Relaxed structures: Fm-3m VN(100) on Fm-3m LiF(100)

1 cell of VN(100) on 1 of LiF(100), with [01-1] along [011]; the film is strained by −3.2% and −3.2% in the plane and +2.1% along its normal. The learned potential PET-MAD placed the film on the substrate, for up to three pairs of terminations. DFT then relaxed up to 6 Å on each side of the interface, with the rest of the substrate held and the rest of the film rigid, and the same atoms of each slab alone.

The interface (9 F, 9 Li, 6 N and 6 V atoms), relaxed in r2SCAN+rVV10:
30
Lattice="2.8046 0 0 0 2.8046 0 0 0 43.2" pbc="T T F"
F 1.407 1.402 7.26
Li 0.002 2.803 7.342
Li 1.407 1.404 9.276
F 0.003 2.804 9.287
Li 0 0 11.275
F 1.402 1.402 11.275
F 0 0 13.259
Li 1.402 1.402 13.259
Li 0 0 15.242
F 1.402 1.402 15.242
F 0 0 17.225
Li 1.402 1.402 17.225
F 1.401 1.396 19.209
Li 2.801 2.799 19.204
Li 1.398 1.391 21.192
F 2.801 2.793 21.197
F 1.397 1.385 23.19
Li 2.801 2.788 23.196
N 2.798 2.784 25.299
V 1.396 1.384 25.549
V 2.795 2.764 27.355
N 1.393 1.363 27.549
N 2.795 2.768 29.57
V 1.393 1.361 29.771
N 1.391 1.373 31.724
V 2.794 2.775 31.724
N 2.794 2.77 33.783
V 1.391 1.368 33.96
V 2.796 2.778 35.76
N 1.396 1.377 36.043

The strained slab of Fm-3m VN(100) alone (6 N and 6 V atoms), relaxed in r2SCAN+rVV10:
12
Lattice="2.8046 0 0 0 2.8046 0 0 0 24" pbc="T T F"
N 2.754 2.518 6.582
V 1.348 1.115 6.886
V 2.768 2.517 8.692
N 1.365 1.114 8.848
N 2.766 2.517 10.879
V 1.365 1.115 11.088
N 1.378 1.114 13.036
V 2.781 2.516 13.036
N 2.781 2.511 15.094
V 1.378 1.109 15.271
V 2.783 2.519 17.072
N 1.383 1.118 17.354
